Relaxed structures: R-3m La2GeI2(0001) on P-421m BaS3(101)

6 cells of La2GeI2(0001) on 2 of BaS3(101), with [10-10] along [10-1]; the film is strained by +3.6% and +2.3% in the plane and −2.3% along its normal. The learned potential PET-MAD placed the film on the substrate, for up to three pairs of terminations. DFT then relaxed up to 6 Å on each side of the interface, with the rest of the substrate held and the rest of the film rigid, and the same atoms of each slab alone.

The interface (24 Ba, 18 Ge, 36 I, 36 La and 72 S atoms), relaxed in r2SCAN+rVV10:
186
Lattice="0 8.0323 0 -13.7377 0 0 0 0 67.2" pbc="T T F"
S -9.108 2.552 7.683
S -2.24 2.552 7.683
Ba -10.295 7.825 8.516
Ba -3.426 7.825 8.516
S -11.452 4.747 8.95
S -4.583 4.747 8.95
S -13.682 7.42 8.982
S -6.813 7.42 8.982
S -10.237 3.094 9.329
S -3.368 3.094 9.329
S -8.08 5.816 9.261
S -1.211 5.816 9.261
Ba -6.928 2.901 10.01
Ba -0.059 2.901 10.01
S -12.546 7.954 10.643
S -5.677 7.954 10.643
S -9.065 0.553 11.335
S -2.197 0.553 11.335
Ba -10.315 5.653 11.862
Ba -3.446 5.653 11.862
S -11.548 2.691 12.57
S -4.679 2.691 12.57
S -6.878 5.264 12.596
S -0.009 5.264 12.596
S -10.327 1.046 12.911
S -3.458 1.046 12.911
S -8.1 3.614 12.92
S -1.231 3.614 12.92
Ba -6.869 0.601 13.64
Ba 0 0.601 13.64
S -12.507 5.719 14.196
S -5.638 5.719 14.196
S -9.072 6.453 14.864
S -2.204 6.453 14.864
Ba -10.303 3.538 15.42
Ba -3.434 3.538 15.42
S -11.534 0.525 16.14
S -4.665 0.525 16.14
S -6.869 3.091 16.159
S 0 3.091 16.159
S -8.1 1.456 16.481
S -1.231 1.456 16.481
S -10.303 6.923 16.462
S -3.434 6.923 16.462
Ba -6.869 6.475 17.201
Ba 0 6.475 17.201
S -12.507 3.561 17.757
S -5.638 3.561 17.757
S -9.072 4.294 18.424
S -2.204 4.294 18.424
Ba -10.303 1.38 18.981
Ba -3.434 1.38 18.981
S -6.869 0.932 19.719
S 0 0.932 19.719
S -11.534 6.399 19.7
S -4.665 6.399 19.7
S -10.303 4.765 20.023
S -3.434 4.765 20.023
S -8.1 7.33 20.042
S -1.231 7.33 20.042
Ba -6.869 4.317 20.761
Ba 0 4.317 20.761
S -12.507 1.403 21.318
S -5.638 1.403 21.318
S -9.072 2.136 21.985
S -2.204 2.136 21.985
Ba -10.303 7.254 22.541
Ba -3.434 7.254 22.541
S -11.529 4.247 23.287
S -4.674 4.248 23.266
S -6.896 6.828 23.268
S -0.014 6.812 23.272
S -10.303 2.598 23.593
S -3.444 2.602 23.584
S -8.114 5.177 23.604
S -1.241 5.165 23.579
Ba -13.731 2.179 24.32
Ba -6.888 2.215 24.346
S -5.637 7.32 24.848
S -12.501 7.287 24.867
S -2.239 7.966 25.531
S -9.109 7.958 25.582
Ba -3.463 4.995 26.113
Ba -10.35 4.982 26.168
S -13.721 4.699 26.722
S -6.793 4.806 26.807
S -4.637 2.092 26.904
S -11.519 2.037 26.975
S -1.212 3.076 27.145
S -3.38 0.476 27.187
S -10.247 0.431 27.253
S -8.014 3.177 27.288
Ba -0.019 0.039 27.698
Ba -6.851 0.11 27.701
S -12.619 5.248 28.387
S -5.593 5.404 28.388
I -10.238 3.138 31.041
I -3.363 7.151 31.014
I -5.684 3.031 31.091
I -1.102 3.105 31.06
I -8.008 7.166 31.068
I -12.51 7.287 31.145
La -12.537 4.488 33.016
La -7.959 4.462 33.036
La -3.386 4.476 33.024
La -10.238 0.526 33.09
La -5.658 0.454 33.069
La -1.112 0.493 33.078
Ge -12.544 1.838 34.713
Ge -7.948 1.818 34.715
Ge -3.388 1.817 34.711
Ge -10.247 5.836 34.687
Ge -5.67 5.821 34.687
Ge -1.096 5.83 34.685
La -10.249 3.163 36.335
La -5.67 3.163 36.335
La -1.091 3.163 36.335
La -12.539 7.18 36.335
La -7.96 7.18 36.335
La -3.381 7.18 36.335
I -10.249 0.492 38.333
I -5.67 0.492 38.333
I -1.091 0.492 38.333
I -12.539 4.509 38.333
I -7.96 4.509 38.333
I -3.381 4.509 38.333
I -12.539 1.816 41.621
I -7.96 1.816 41.621
I -3.381 1.816 41.621
I -10.25 5.832 41.621
I -5.67 5.832 41.621
I -1.091 5.832 41.621
La -10.25 3.161 43.617
La -5.671 3.161 43.617
La -1.091 3.161 43.617
La -12.54 7.178 43.617
La -7.96 7.178 43.617
La -3.381 7.178 43.617
Ge -10.249 0.485 45.258
Ge -5.67 0.485 45.258
Ge -1.09 0.485 45.258
Ge -12.539 4.501 45.258
Ge -7.959 4.501 45.258
Ge -3.38 4.501 45.258
La -12.539 1.825 46.902
La -7.96 1.825 46.902
La -3.381 1.825 46.902
La -10.249 5.841 46.902
La -5.67 5.841 46.902
La -1.091 5.841 46.902
I -10.249 3.17 48.9
I -5.67 3.17 48.9
I -1.091 3.17 48.9
I -12.539 7.186 48.9
I -7.96 7.186 48.9
I -3.381 7.186 48.9
I -10.25 0.477 52.187
I -5.67 0.477 52.187
I -1.091 0.477 52.187
I -12.539 4.493 52.187
I -7.96 4.493 52.187
I -3.381 4.493 52.187
La -12.54 1.823 54.184
La -7.96 1.823 54.184
La -3.381 1.823 54.184
La -10.25 5.839 54.184
La -5.671 5.839 54.184
La -1.091 5.839 54.184
Ge -10.25 3.159 55.839
Ge -5.67 3.159 55.839
Ge -1.091 3.159 55.839
Ge -12.539 7.175 55.839
Ge -7.96 7.175 55.839
Ge -3.381 7.175 55.839
La -10.251 0.487 57.475
La -5.672 0.487 57.475
La -1.092 0.487 57.475
La -12.54 4.504 57.475
La -7.961 4.504 57.475
La -3.382 4.504 57.475
I -12.541 1.828 59.489
I -7.961 1.828 59.489
I -3.382 1.828 59.489
I -10.251 5.844 59.489
I -5.672 5.844 59.489
I -1.093 5.844 59.489

The strained slab of R-3m La2GeI2(0001) alone (18 Ge, 36 I and 36 La atoms), relaxed in r2SCAN+rVV10:
90
Lattice="0 8.0323 0 -13.7377 0 0 0 0 43.2" pbc="T T F"
I -10.25 3.156 7.372
I -5.67 3.16 7.371
I -1.092 3.157 7.372
I -12.54 7.171 7.373
I -7.961 7.173 7.373
I -3.381 7.175 7.372
La -10.246 0.484 9.385
La -5.668 0.485 9.384
La -1.089 0.483 9.385
La -12.538 4.497 9.386
La -7.958 4.499 9.385
La -3.379 4.503 9.386
Ge -12.541 1.826 11.02
Ge -7.961 1.826 11.019
Ge -3.382 1.825 11.021
Ge -10.25 5.842 11.022
Ge -5.67 5.84 11.022
Ge -1.092 5.842 11.021
La -10.247 3.164 12.675
La -5.667 3.164 12.675
La -1.088 3.164 12.675
La -12.536 7.18 12.675
La -7.957 7.18 12.675
La -3.378 7.18 12.675
I -10.247 0.493 14.673
I -5.667 0.493 14.673
I -1.088 0.493 14.673
I -12.536 4.509 14.673
I -7.957 4.509 14.673
I -3.378 4.509 14.673
I -12.536 1.816 17.96
I -7.957 1.816 17.96
I -3.378 1.816 17.96
I -10.247 5.832 17.96
I -5.668 5.832 17.96
I -1.088 5.832 17.96
La -10.247 3.162 19.957
La -5.668 3.162 19.957
La -1.088 3.162 19.957
La -12.537 7.178 19.957
La -7.957 7.178 19.957
La -3.378 7.178 19.957
Ge -10.246 0.485 21.598
Ge -5.667 0.485 21.598
Ge -1.088 0.485 21.598
Ge -12.536 4.501 21.598
Ge -7.957 4.501 21.598
Ge -3.377 4.501 21.598
La -12.536 1.825 23.241
La -7.957 1.825 23.241
La -3.378 1.825 23.241
La -10.247 5.841 23.241
La -5.667 5.841 23.241
La -1.088 5.841 23.241
I -10.247 3.171 25.239
I -5.667 3.171 25.239
I -1.088 3.171 25.239
I -12.536 7.187 25.239
I -7.957 7.187 25.239
I -3.378 7.187 25.239
I -10.247 0.477 28.527
I -5.668 0.477 28.527
I -1.088 0.477 28.527
I -12.536 4.494 28.527
I -7.957 4.494 28.527
I -3.378 4.494 28.527
La -12.537 1.823 30.523
La -7.957 1.823 30.523
La -3.378 1.823 30.523
La -10.247 5.839 30.523
La -5.668 5.839 30.523
La -1.088 5.839 30.523
Ge -10.247 3.159 32.178
Ge -5.668 3.159 32.178
Ge -1.088 3.159 32.178
Ge -12.536 7.176 32.178
Ge -7.957 7.176 32.178
Ge -3.378 7.176 32.178
La -10.248 0.488 33.815
La -5.669 0.488 33.815
La -1.089 0.488 33.815
La -12.538 4.504 33.815
La -7.958 4.504 33.815
La -3.379 4.504 33.815
I -12.538 1.829 35.829
I -7.958 1.829 35.829
I -3.379 1.829 35.829
I -10.248 5.845 35.829
I -5.669 5.845 35.829
I -1.09 5.845 35.829
